Relaxed structures: CuIn2Se3Cl

One point defect at a time was put into CuIn2Se3Cl: Cl vacancy; Cu vacancy; In vacancy (site 2 of 2). The perfect cell has 35 atoms. Its lattice was held, and the atoms relaxed.

CuIn2Se3Cl (P1), relaxed in r2SCAN:
35
Lattice="-8.5068 3.0306 5.7052 -2.6146 -8.8358 5.7993 8.7036 -3.0696 5.8732" pbc="T T T"
In -2.873 0.398 2.567
Se -1.342 -3.975 4.099
Cl 1.364 -1.081 4.22
Cl -4.342 -1.014 4.172
In -5.959 0.364 5.629
In -0.16 -5.603 5.7
Cu -8.384 2.781 5.848
Cu -2.585 -3.186 5.92
Cu 3.121 -3.253 5.968
Se -7.398 -1.256 7.037
Se -1.599 -7.223 7.108
Se -1.692 -1.323 7.085
Se -4.157 -4.358 7.201
Se 1.549 -4.425 7.249
Se 7.255 -4.492 7.298
In -5.581 -2.538 8.344
In 0.218 -8.505 8.415
In 0.125 -2.605 8.392
Se 1.656 -6.978 9.924
Se -4.05 -6.911 9.876
Cl -7.05 -3.95 9.948
Se 1.562 -1.078 9.901
Se -4.143 -1.011 9.853
Cl -1.344 -4.017 9.996
Cl 4.455 -9.984 10.068
In 2.838 -8.605 11.525
In -2.868 -8.538 11.477
In -2.961 -2.639 11.454
Cu 0.413 -6.188 11.745
Cu -5.293 -6.122 11.696
Se 1.399 -10.226 12.933
Se -4.4 -4.259 12.862
Se -1.159 -7.361 13.026
Se -6.865 -7.294 12.977
In -2.583 -5.541 14.169

CuIn2Se3Cl (P1), relaxed in PBEsol:
35
Lattice="-8.3175 2.9496 5.6679 -2.6125 -8.6851 5.7231 8.5306 -2.9392 5.8401" pbc="T T T"
In -2.813 0.374 2.554
Se -1.321 -3.849 4.012
Cl -4.241 -1.057 4.162
Cl 1.357 -1.085 4.219
In -5.846 0.358 5.597
In -0.195 -5.474 5.653
Cu -2.55 -3.108 5.839
Cu -8.202 2.724 5.783
Cu 3.048 -3.137 5.897
Se -1.668 -7.074 7.047
Se -1.721 -1.271 7.048
Se -7.32 -1.242 6.99
Se -4.047 -4.327 7.144
Se -4.1 1.476 7.146
Se 1.551 -4.356 7.202
Se 7.149 -4.384 7.26
In 0.173 -8.339 8.335
In -5.479 -2.508 8.279
In 0.119 -2.536 8.337
Se -3.987 -6.731 9.736
Se -4.04 -0.928 9.738
Se 1.612 -6.759 9.794
Se 1.558 -0.956 9.795
Cl -1.309 -3.967 9.944
Cl -6.907 -3.939 9.886
Cl 4.343 -9.799 10
In -2.861 -8.356 11.378
In 2.738 -8.384 11.436
In -2.914 -2.553 11.379
Cu -5.216 -5.99 11.563
Cu 0.382 -6.019 11.621
Se 1.264 -9.984 12.829
Se -4.387 -4.153 12.772
Se -1.115 -7.238 12.927
In -2.547 -5.418 14.061

A neutral Cl vacancy in CuIn2Se3Cl (P1), 35-atom cell, spin-polarized, relaxed in r2SCAN:
34
Lattice="-8.5068 3.0306 5.7052 -2.6146 -8.8358 5.7993 8.7036 -3.0696 5.8732" pbc="T T T"
In -2.906 0.46 2.627
Se -1.312 -4.061 4.113
Cl -4.435 -0.942 4.209
In -5.997 0.477 5.667
In -0.123 -5.676 5.752
Cu -2.532 -3.111 5.894
Cu -8.456 2.819 5.869
Cu 3.202 -3.312 5.978
Se -1.414 -1.218 6.774
Se -1.675 -7.189 7.124
Se -4.132 -4.288 7.143
Se -7.419 -1.175 7.099
Se 1.599 -4.438 7.265
Se 7.206 -4.464 7.351
In -5.579 -2.519 8.333
In 0.171 -2.543 8.303
In -0.343 -8.697 8.859
Se -4.075 -1.043 9.839
Se 1.542 -7.089 9.877
Cl -7 -3.954 9.946
Cl -1.302 -3.948 9.948
Se 1.509 -1.007 9.908
Cl 4.462 -10.017 10.038
Se -4.16 -6.915 10.035
In -2.383 -8.708 10.94
In 2.876 -8.59 11.481
In -2.955 -2.69 11.475
Cu 0.534 -6.072 11.714
Cu -5.434 -6.23 11.877
Se 1.404 -10.212 12.885
Se -1.075 -7.35 12.877
Se -4.386 -4.331 12.9
Se -7.111 -7.196 13.198
In -2.52 -5.637 14.137

A neutral Cl vacancy in CuIn2Se3Cl (P1), 35-atom cell, spin-polarized, relaxed in PBEsol:
34
Lattice="-8.3175 2.9496 5.6679 -2.6125 -8.6851 5.7231 8.5306 -2.9392 5.8401" pbc="T T T"
In -2.839 0.429 2.609
Se -1.306 -3.943 4.02
Cl -4.328 -0.991 4.188
In -5.883 0.462 5.624
In -0.153 -5.537 5.697
Cu -2.508 -3.051 5.814
Cu -8.26 2.783 5.798
Cu 3.146 -3.203 5.933
Se -1.442 -1.169 6.725
Se -7.347 -1.174 7.023
Se -1.726 -7.032 7.07
Se -4.024 -4.263 7.103
Se 1.6 -4.376 7.232
Se 7.122 -4.351 7.304
Se -4.332 1.554 7.357
In 0.158 -2.476 8.249
In -5.485 -2.48 8.255
In -0.345 -8.537 8.761
Se 1.502 -6.872 9.738
Se -3.989 -0.949 9.725
Se 1.504 -0.888 9.799
Se -4.107 -6.742 9.912
Cl -6.862 -3.932 9.878
Cl -1.278 -3.888 9.888
Cl 4.343 -9.838 9.989
In -2.368 -8.539 10.848
In 2.773 -8.36 11.399
In -2.908 -2.588 11.403
Cu 0.488 -5.936 11.598
Cu -5.341 -6.069 11.763
Se 1.264 -9.966 12.79
Se -1.04 -7.25 12.795
Se -4.377 -4.204 12.829
In -2.499 -5.528 14.025

A neutral Cu vacancy in CuIn2Se3Cl (P1), 35-atom cell, relaxed in r2SCAN:
34
Lattice="-8.5068 3.0306 5.7052 -2.6146 -8.8358 5.7993 8.7036 -3.0696 5.8732" pbc="T T T"
In -2.898 0.293 2.547
Se -1.33 -3.988 4.103
Cl 1.404 -1.083 4.228
Cl -4.373 -1.038 4.216
In -5.983 0.426 5.602
In -0.17 -5.618 5.742
Cu -2.564 -3.168 5.908
Cu 3.154 -3.155 5.97
Se -1.575 -7.332 6.959
Se -1.652 -1.344 7.108
Se -7.395 -1.212 7.066
Se 1.594 -4.413 7.216
Se -4.139 -4.34 7.203
Se 7.27 -4.491 7.278
In 0.193 -8.468 8.367
In 0.185 -2.62 8.436
In -5.598 -2.539 8.352
Se -4.084 -6.981 9.864
Se 1.63 -6.986 9.943
Cl -7.033 -3.949 9.94
Se -4.152 -1.032 9.878
Cl 4.428 -9.965 10.049
Cl -1.37 -4.065 9.971
Se 1.435 -1.07 9.987
In -2.843 -8.561 11.468
In 2.855 -8.607 11.529
In -2.906 -2.639 11.478
Cu -5.291 -6.136 11.678
Cu 0.409 -6.11 11.739
Se -4.42 -4.269 12.844
Se 1.396 -10.176 13.003
Se -6.86 -7.301 12.995
Se -1.154 -7.328 13.014
In -2.609 -5.529 14.179

A neutral Cu vacancy in CuIn2Se3Cl (P1), 35-atom cell, relaxed in PBEsol:
34
Lattice="-8.3175 2.9496 5.6679 -2.6125 -8.6851 5.7231 8.5306 -2.9392 5.8401" pbc="T T T"
In -2.821 0.299 2.539
Se -1.307 -3.856 4.016
Cl -4.243 -1.08 4.202
Cl 1.395 -1.088 4.24
In -5.832 0.408 5.573
In -0.239 -5.506 5.696
Cu -2.534 -3.091 5.83
Cu 3.051 -3.048 5.921
Se -1.64 -7.325 6.778
Se -7.3 -1.196 7.007
Se -4.036 -4.315 7.14
Se -1.682 -1.295 7.077
Se 1.571 -4.373 7.172
Se -4.072 1.468 7.165
Se 7.178 -4.373 7.255
In 0.14 -8.322 8.286
In -5.488 -2.509 8.294
In 0.181 -2.555 8.375
Se -4.004 -6.782 9.732
Se 1.555 -6.758 9.804
Se -4.06 -0.928 9.774
Cl -1.331 -4.002 9.932
Cl -6.885 -3.933 9.881
Se 1.461 -0.958 9.872
Cl 4.303 -9.751 9.972
In -2.84 -8.369 11.384
In 2.732 -8.373 11.437
In -2.853 -2.527 11.406
Cu -5.207 -5.976 11.552
Cu 0.354 -5.929 11.617
Se -4.404 -4.132 12.753
Se 1.252 -9.94 12.904
Se -1.112 -7.201 12.929
In -2.574 -5.388 14.064

A neutral In vacancy (site 2 of 2) in CuIn2Se3Cl (P1), 35-atom cell, spin-polarized, relaxed in r2SCAN:
34
Lattice="-8.5068 3.0306 5.7052 -2.6146 -8.8358 5.7993 8.7036 -3.0696 5.8732" pbc="T T T"
In -2.857 0.499 2.609
Se -1.218 -4.201 4.226
Cl -4.36 -0.923 4.205
Cl 1.388 -1.362 4.523
In -6.065 0.441 5.504
In -0.003 -5.905 5.754
Cu -2.468 -3.205 5.933
Cu 2.767 -2.964 5.861
Cu -8.313 2.617 5.918
Se -7.344 -1.231 7.046
Se -1.793 -1.238 7.055
Se -0.725 -8.043 7.165
Se -4.099 -4.368 7.165
Se 1.51 -4.427 7.275
Se 7.231 -4.465 7.388
In -0.078 -2.69 8.313
In -5.444 -2.493 8.298
Se 1.365 -1.107 9.748
Se 1.477 -7.144 9.875
Cl -6.831 -4.04 9.891
Se -4.256 -0.902 9.935
Se -4.013 -6.918 9.985
Cl -1.489 -3.982 10.042
Cl 4.471 -9.974 10.084
In -2.734 -8.635 11.468
In 2.813 -8.552 11.503
Cu -5.466 -5.834 11.517
In -3.027 -2.519 11.516
Cu 0.553 -6.166 11.673
Se -7.362 -6.585 12.707
Se -4.41 -4.186 12.941
Se 1.419 -10.188 12.952
Se -1.104 -7.264 12.994
In -2.588 -5.529 14.194

A neutral In vacancy (site 2 of 2) in CuIn2Se3Cl (P1), 35-atom cell, spin-polarized, relaxed in PBEsol:
34
Lattice="-8.3175 2.9496 5.6679 -2.6125 -8.6851 5.7231 8.5306 -2.9392 5.8401" pbc="T T T"
In -2.798 0.492 2.589
Se -1.184 -4.064 4.136
Cl -4.253 -0.951 4.182
Cl 1.33 -1.364 4.47
In -5.936 0.432 5.487
In -0.047 -5.758 5.728
Cu 2.68 -2.853 5.792
Cu -8.134 2.547 5.846
Cu -2.43 -3.156 5.871
Se -7.256 -1.24 6.988
Se -1.819 -1.205 7.02
Se -0.787 -7.892 7.127
Se -4.008 -4.357 7.104
Se 3.925 -7.043 7.193
Se 1.527 -4.342 7.241
Se 7.122 -4.356 7.362
In -5.33 -2.464 8.229
In -0.064 -2.605 8.278
Se 1.397 -6.959 9.691
Se 1.387 -0.969 9.651
Se -4.153 -0.838 9.844
Se -3.96 -6.728 9.855
Cl -6.682 -4.027 9.85
Cl 4.396 -9.79 10.049
Cl -1.435 -3.929 9.996
Cu -5.435 -5.644 11.345
In -2.747 -8.455 11.368
In 2.703 -8.321 11.377
Cu 0.525 -6.002 11.531
In -2.967 -2.452 11.454
Se -7.219 -6.477 12.634
Se 1.285 -9.943 12.827
Se -1.053 -7.152 12.878
In -2.538 -5.42 14.089
